Relaxed structures from a DFT study of interstitial Ag in Si3N4 (P63/m)

They can include metastable forms and reference structures, such as a clean host or a free molecule. Learned potentials proposed many of the starting structures, and made any amorphous part.

A periodic cell (AgN96Si72, charge -1), relaxed in DD-r2SCAN (24.8% exact exchange):
169
Lattice="0 -13.1054 0 11.3496 -6.5527 0 -3.7832 6.5527 11.5686" pbc="T T T"
N 8.558 -15.258 0.722
Si 5.367 -14.589 0.725
Si 9.954 -14.248 0.716
N 5.172 -12.878 0.728
N 1.348 -11.169 0.705
N 8.942 -11.144 0.717
Si -0.219 -10.456 0.72
Si 7.356 -10.451 0.718
N 4.918 -8.845 0.669
N 7.605 -8.751 0.707
N -0.051 -8.748 0.687
Si 1.539 -8.106 0.733
Si 9.171 -8.062 0.724
Si 6.231 -7.725 0.718
N 1.294 -6.371 0.715
N 8.99 -6.346 0.717
N 5.174 -4.545 0.727
Si 3.573 -3.857 0.721
N 1.021 -2.154 0.723
N 3.783 -2.158 0.721
Si 2.408 -1.118 0.733
N 10.332 -17.498 2.171
Si 7.766 -15.753 2.169
N 6.194 -15.046 2.169
N 2.391 -13.266 2.17
N 9.925 -13.311 2.169
Si 5.127 -11.893 2.168
Si 9.761 -11.593 2.168
Si 2.225 -11.509 2.171
N 6.583 -10.962 2.168
N 3.792 -10.83 2.17
Si 3.97 -8.988 2.169
N 2.187 -8.802 2.17
N 10.003 -8.501 2.17
N 6.37 -6.764 2.17
Ag 3.757 -6.526 2.166
Si 1.348 -5.425 2.17
Si 8.939 -5.41 2.171
Si 6.012 -5.046 2.17
N -0.006 -4.363 2.168
N 7.58 -4.355 2.171
N 2.723 -4.311 2.17
Si 0.223 -2.661 2.17
N 8.558 -15.258 3.617
Si 5.367 -14.588 3.612
Si 9.954 -14.248 3.621
N 5.171 -12.878 3.608
N 1.348 -11.169 3.637
N 8.942 -11.144 3.618
Si -0.219 -10.456 3.622
Si 7.356 -10.451 3.617
N 7.605 -8.751 3.631
Si 1.539 -8.106 3.607
Si 9.171 -8.062 3.618
Si 6.231 -7.725 3.622
N 1.296 -6.371 3.624
N 8.99 -6.346 3.625
N 5.174 -4.546 3.613
Si 3.573 -3.858 3.619
N 1.021 -2.154 3.616
N 3.783 -2.158 3.619
Si 2.408 -1.118 3.608
N 4.916 -8.842 3.671
N -0.052 -8.748 3.653
N 2.422 -8.52 5.046
Si 5.154 -11.956 5.062
Si 2.191 -11.598 5.07
N 6.569 -10.969 5.07
N 3.773 -10.935 5.09
Si 4.012 -9.235 5.056
N -1.421 -6.752 5.07
N 6.177 -6.755 5.059
Si 1.36 -5.413 5.054
Si 8.942 -5.406 5.069
Si -1.583 -5.035 5.062
Si 5.987 -5.04 5.057
N 0.001 -4.362 5.065
N 2.769 -4.398 5.05
N 7.568 -4.367 5.065
Si 0.218 -2.656 5.062
Si 7.769 -2.658 5.061
N -1.355 -1.954 5.07
N 6.196 -1.947 5.061
N 2.379 -0.207 5.073
N -1.02 2.162 5.076
N 8.579 -15.273 6.508
N 5.178 -12.905 6.511
N 1.361 -11.15 6.52
N 8.941 -11.136 6.512
Si 7.358 -10.45 6.508
Si -0.212 -10.444 6.514
N 0.003 -8.736 6.513
N 4.793 -8.72 6.517
N 7.564 -8.74 6.508
Si 1.592 -8.07 6.496
Si 9.149 -8.069 6.512
Si -1.374 -7.702 6.507
Si 6.188 -7.705 6.504
N 1.403 -6.352 6.504
N 8.965 -6.352 6.515
N 5.152 -4.596 6.503
Si 3.572 -3.901 6.502
N 1.019 -2.17 6.511
N 3.783 -2.193 6.507
Si 5.364 -1.512 6.508
Si 2.412 -1.153 6.511
Si 1.373 -5.409 7.95
Si 5.985 -5.044 7.949
N 0.002 -4.372 7.947
N 2.773 -4.397 7.948
Si 5.154 -11.959 7.954
N 3.78 -10.924 7.964
N 6.55 -10.943 7.952
Si 3.991 -9.216 7.956
N 2.413 -8.517 7.951
N -1.4 -6.759 7.954
N 6.163 -6.759 7.951
Si -1.582 -5.041 7.953
N 7.568 -4.372 7.951
Si 0.21 -2.664 7.953
Si 7.776 -2.664 7.953
N -1.367 -1.962 7.958
N 6.198 -1.964 7.952
N 2.383 -0.209 7.957
Si -2.409 1.144 7.958
Si 2.198 1.507 7.959
N -1.016 2.162 7.961
Si 7.355 -10.444 9.397
N -0.001 -8.746 9.402
N 4.795 -8.72 9.401
N 7.569 -8.735 9.396
Si 1.58 -8.066 9.396
Si -1.371 -7.705 9.399
Si 6.191 -7.703 9.398
N 1.395 -6.353 9.393
N -2.42 -4.595 9.392
N 5.16 -4.583 9.391
Si 3.576 -3.898 9.395
N 1.012 -2.169 9.393
N 3.782 -2.188 9.398
Si -2.19 -1.517 9.413
Si 5.366 -1.516 9.4
Si 2.405 -1.153 9.405
N -2.38 0.202 9.404
N 5.181 0.2 9.397
N 1.366 1.954 9.406
Si -0.212 2.652 9.408
N -2.765 4.383 9.395
Si 5.158 -11.958 10.842
N 3.784 -10.92 10.846
N 6.547 -10.943 10.835
Si 3.985 -9.21 10.847
N 2.411 -8.501 10.845
N -1.405 -6.76 10.837
N 6.145 -6.752 10.835
Si 1.371 -5.404 10.843
Si -1.592 -5.045 10.841
Si 5.983 -5.036 10.842
N -0.009 -4.383 10.819
N 2.787 -4.418 10.832
N 7.568 -4.361 10.839
Si 7.785 -2.656 10.845
N 6.212 -1.953 10.84
N 2.393 -0.202 10.849
Si 0.229 -2.683 10.852
N -1.361 -1.966 10.863
Si -2.423 1.14 10.854
Si 2.203 1.512 10.851
N -1.015 2.155 10.859

A periodic cell (AgN96Si72, charge +1), relaxed in r2SCAN:
169
Lattice="0 -13.173 0 11.4081 -6.5865 0 -3.8027 6.5865 11.6245" pbc="T T T"
N 8.612 -15.339 0.728
Si 5.404 -14.68 0.728
Si 10.01 -14.326 0.728
N 5.225 -12.962 0.728
N 1.376 -11.194 0.726
N 8.977 -11.217 0.728
Si -0.22 -10.517 0.726
Si 7.4 -10.514 0.728
N -0.029 -8.798 0.727
N 4.828 -8.751 0.727
N 7.632 -8.799 0.727
Si 1.549 -8.157 0.727
Si 9.217 -8.105 0.726
Si 6.288 -7.753 0.727
Ag 3.802 -6.587 0.727
N 1.414 -6.393 0.727
N 9.005 -6.383 0.726
N 5.164 -4.616 0.727
Si 3.569 -3.85 0.727
N 1.024 -2.182 0.726
N 3.803 -2.163 0.727
Si 2.409 -1.138 0.726
N 10.391 -17.593 2.182
Si 7.816 -15.839 2.183
N 6.224 -15.151 2.18
N 2.384 -13.376 2.182
N 10.008 -13.379 2.18
Si 5.19 -12.023 2.183
Si 2.205 -11.655 2.182
Si 9.808 -11.657 2.183
N 3.803 -10.988 2.177
N 6.582 -10.989 2.18
Si 4.016 -9.287 2.196
N 2.424 -8.569 2.178
N 10.04 -8.55 2.182
N 6.208 -6.788 2.178
Si 1.356 -5.422 2.196
Si 8.99 -5.436 2.182
Si 6.034 -5.051 2.196
N -0.011 -4.387 2.177
N 2.774 -4.402 2.178
N 7.613 -4.384 2.177
Si 0.211 -2.669 2.182
N 8.623 -15.345 3.634
Si 5.393 -14.693 3.636
Si 10.026 -14.329 3.636
N 5.214 -12.969 3.633
N 1.377 -11.197 3.633
N 8.977 -11.205 3.633
Si -0.211 -10.501 3.634
Si 7.395 -10.498 3.636
N -0.001 -8.784 3.629
N 4.818 -8.757 3.633
N 7.606 -8.782 3.629
Si 1.587 -8.11 3.642
Si 9.199 -8.105 3.634
Si 6.229 -7.743 3.642
N 1.414 -6.382 3.633
N 9.008 -6.382 3.633
N 5.173 -4.621 3.633
Si 3.59 -3.907 3.642
N 1.022 -2.181 3.633
N 3.801 -2.195 3.629
Si 2.418 -1.154 3.635
Si 5.185 -12.018 5.087
Si 2.211 -11.653 5.086
N 3.803 -10.976 5.083
N 6.585 -10.995 5.086
Si 4.012 -9.26 5.093
N 2.428 -8.555 5.088
N -1.407 -6.793 5.086
N 6.194 -6.792 5.088
Si 1.381 -5.432 5.093
Si 8.984 -5.431 5.086
Si -1.593 -5.068 5.087
Si 6.012 -5.067 5.093
N 0 -4.393 5.083
N 2.784 -4.412 5.088
N 7.603 -4.391 5.083
Si 0.21 -2.676 5.086
Si 7.814 -2.674 5.087
N -1.374 -1.971 5.085
N 6.228 -1.973 5.086
N 2.393 -0.204 5.085
N -1.021 2.175 5.085
N 8.624 -15.35 6.539
N 5.21 -12.967 6.539
N 1.374 -11.202 6.537
N 8.98 -11.202 6.539
Si -0.211 -10.499 6.536
Si 7.395 -10.499 6.539
N -0.001 -8.783 6.539
N 4.821 -8.761 6.542
N 7.605 -8.782 6.539
Si 1.59 -8.107 6.543
Si 9.196 -8.106 6.536
Si -1.383 -7.742 6.539
Si 6.225 -7.742 6.543
N 1.409 -6.382 6.542
N 9.013 -6.382 6.537
N 5.176 -4.617 6.542
Si 3.592 -3.911 6.542
N 1.019 -2.176 6.537
N 3.802 -2.195 6.539
Si 5.394 -1.519 6.539
Si 2.421 -1.155 6.536
Si 5.183 -12.018 7.99
N 3.801 -10.977 7.995
N 6.585 -10.997 7.992
Si 4.012 -9.26 7.993
N 2.425 -8.56 7.994
N -1.409 -6.792 7.992
N 6.199 -6.792 7.994
Si 1.381 -5.431 7.993
Si -1.592 -5.067 7.99
Si 6.013 -5.068 7.993
N 0 -4.39 7.995
N 2.781 -4.408 7.994
N 7.605 -4.392 7.995
Si 0.21 -2.675 7.987
Si 7.815 -2.675 7.99
N -1.374 -1.968 7.991
N 6.23 -1.971 7.992
N 2.391 -0.205 7.991
Si -2.422 1.155 7.986
Si 2.21 1.519 7.987
N -1.019 2.173 7.991
Si 7.395 -10.501 9.442
N -0.002 -8.781 9.449
N 4.82 -8.759 9.447
N 7.605 -8.784 9.449
Si 1.59 -8.107 9.444
Si -1.385 -7.74 9.442
Si 6.224 -7.742 9.444
N 1.412 -6.383 9.446
N -2.426 -4.611 9.444
N 5.174 -4.619 9.447
Si 3.591 -3.911 9.444
N 1.016 -2.171 9.446
N 3.803 -2.195 9.449
Si -2.215 -1.523 9.437
Si 5.396 -1.518 9.442
Si 2.426 -1.156 9.437
N -2.389 0.205 9.446
N 5.205 0.205 9.444
N 1.371 1.966 9.446
Si -0.213 2.679 9.437
N -2.782 4.406 9.444
Si 5.187 -12.022 10.895
N 3.811 -10.971 10.902
N 6.588 -11.007 10.895
Si 4.013 -9.253 10.897
N 2.422 -8.565 10.9
N -1.419 -6.789 10.895
N 6.205 -6.793 10.9
Si 1.388 -5.436 10.897
Si -1.598 -5.068 10.895
Si 6.005 -5.071 10.897
N 0.001 -4.402 10.902
N 2.779 -4.402 10.9
N 7.595 -4.387 10.902
Si 0.214 -2.701 10.883
Si 7.817 -2.669 10.895
N -1.378 -1.983 10.901
N 6.237 -1.964 10.895
N 2.405 -0.202 10.901
Si -2.447 1.165 10.883
Si 2.231 1.536 10.883
N -1.029 2.184 10.901

A periodic cell (AgN96Si72, charge -1), relaxed in r2SCAN:
169
Lattice="0 -13.173 0 11.4081 -6.5865 0 -3.8027 6.5865 11.6245" pbc="T T T"
N 8.605 -15.346 0.726
Si 5.398 -14.668 0.727
Si 10.005 -14.325 0.722
N 5.203 -12.947 0.731
N 1.356 -11.223 0.713
N 8.991 -11.205 0.724
Si -0.223 -10.512 0.726
Si 7.4 -10.51 0.723
N 4.926 -8.874 0.684
N -0.046 -8.796 0.698
N 7.641 -8.8 0.709
Si 1.548 -8.141 0.73
Si 9.218 -8.107 0.728
Si 6.265 -7.763 0.722
N 1.294 -6.404 0.711
N 9.036 -6.383 0.719
N 5.205 -4.544 0.72
Si 3.589 -3.873 0.724
N 1.022 -2.161 0.723
N 3.804 -2.164 0.718
Si 2.418 -1.128 0.733
N 10.378 -17.592 2.181
Si 7.802 -15.847 2.18
N 6.23 -15.119 2.179
N 9.973 -13.384 2.179
N 2.399 -13.342 2.181
Si 5.163 -11.97 2.179
Si 9.824 -11.656 2.179
Si 2.229 -11.588 2.181
N 6.614 -11.017 2.179
N 3.81 -10.908 2.18
Si 4 -9.102 2.18
N 2.233 -8.809 2.181
N 10.054 -8.555 2.181
N 6.419 -6.806 2.181
Ag 3.786 -6.584 2.178
Si 1.391 -5.46 2.18
Si 8.971 -5.441 2.181
Si 6.007 -5.086 2.18
N 0.008 -4.397 2.179
N 7.6 -4.388 2.181
N 2.717 -4.277 2.181
Si 0.229 -2.685 2.18
N 8.606 -15.346 3.633
Si 5.398 -14.668 3.631
Si 10.006 -14.325 3.637
N 5.203 -12.947 3.627
N 1.356 -11.223 3.65
N 8.991 -11.205 3.634
Si -0.223 -10.512 3.636
Si 7.4 -10.51 3.634
Si 1.548 -8.141 3.63
Si 9.219 -8.107 3.634
Si 6.266 -7.763 3.639
N 1.296 -6.404 3.65
N 9.037 -6.383 3.643
N 5.205 -4.545 3.641
Si 3.59 -3.873 3.637
N 1.022 -2.161 3.637
N 3.804 -2.164 3.642
Si 2.418 -1.128 3.628
N 4.925 -8.872 3.677
N -0.046 -8.795 3.663
N 7.641 -8.801 3.65
Si 5.181 -12.017 5.086
Si 2.202 -11.657 5.093
N 3.794 -10.989 5.108
N 6.602 -11.023 5.094
Si 4.029 -9.279 5.083
N 2.433 -8.563 5.074
N -1.432 -6.789 5.094
N 6.205 -6.788 5.082
Si 1.366 -5.438 5.081
Si 8.989 -5.436 5.092
Si -1.591 -5.064 5.087
Si 6.018 -5.061 5.082
N -0.001 -4.383 5.094
N 2.78 -4.417 5.076
N 7.61 -4.391 5.093
Si 0.217 -2.668 5.088
Si 7.811 -2.673 5.086
N -1.364 -1.965 5.096
N 6.233 -1.954 5.087
N 2.39 -0.205 5.097
N -1.023 2.171 5.099
N 8.625 -15.353 6.54
N 5.205 -12.97 6.542
N 1.369 -11.204 6.549
N 8.986 -11.195 6.542
Si -0.213 -10.497 6.545
Si 7.396 -10.503 6.539
N 0.002 -8.78 6.543
N 4.819 -8.763 6.546
N 7.602 -8.784 6.54
Si 1.599 -8.109 6.53
Si 9.196 -8.11 6.543
Si -1.383 -7.742 6.539
Si 6.22 -7.741 6.535
N 1.411 -6.383 6.538
N 9.012 -6.386 6.546
N 5.177 -4.62 6.537
Si 3.59 -3.92 6.533
N 1.024 -2.177 6.543
N 3.803 -2.203 6.54
Si 5.393 -1.519 6.539
Si 2.424 -1.158 6.542
Si 5.181 -12.019 7.992
N 3.8 -10.979 7.998
N 6.584 -10.999 7.991
Si 4.012 -9.262 7.994
N 2.427 -8.558 7.99
N -1.408 -6.792 7.992
N 6.194 -6.793 7.99
Si 1.38 -5.435 7.99
Si -1.59 -5.066 7.992
Si 6.015 -5.068 7.989
N 0.002 -4.392 7.988
N 2.786 -4.418 7.988
N 7.606 -4.394 7.991
Si 0.211 -2.675 7.992
Si 7.816 -2.678 7.991
N -1.374 -1.971 7.996
N 6.231 -1.973 7.991
N 2.395 -0.207 7.996
Si -2.421 1.151 7.996
Si 2.209 1.517 7.996
N -1.021 2.174 7.998
Si 7.393 -10.497 9.443
N 0 -8.789 9.446
N 4.821 -8.766 9.445
N 7.608 -8.78 9.442
Si 1.59 -8.106 9.442
Si -1.379 -7.743 9.444
Si 6.222 -7.742 9.444
N 1.402 -6.384 9.44
N -2.433 -4.616 9.438
N 5.184 -4.608 9.438
Si 3.594 -3.917 9.441
N 1.017 -2.177 9.44
N 3.8 -2.198 9.443
Si 5.394 -1.523 9.445
N -2.392 0.204 9.447
N 5.209 0.201 9.441
N 1.373 1.965 9.449
N -2.78 4.409 9.44
Si -2.203 -1.522 9.456
Si 2.418 -1.155 9.451
Si -0.214 2.667 9.453
Si 5.186 -12.022 10.895
N 3.807 -10.978 10.893
N 6.582 -11.002 10.888
Si 4.008 -9.26 10.899
N 2.43 -8.541 10.895
N -1.414 -6.792 10.889
N 6.174 -6.789 10.889
Si 1.379 -5.431 10.896
Si -1.601 -5.07 10.894
Si 6.014 -5.064 10.895
N -0.009 -4.403 10.878
N 2.8 -4.437 10.887
N 7.605 -4.383 10.889
Si 0.226 -2.693 10.903
Si 7.823 -2.668 10.897
N -1.369 -1.977 10.912
N 6.241 -1.965 10.891
N 2.403 -0.201 10.904
Si -2.437 1.149 10.904
Si 2.215 1.526 10.903
N -1.023 2.17 10.91
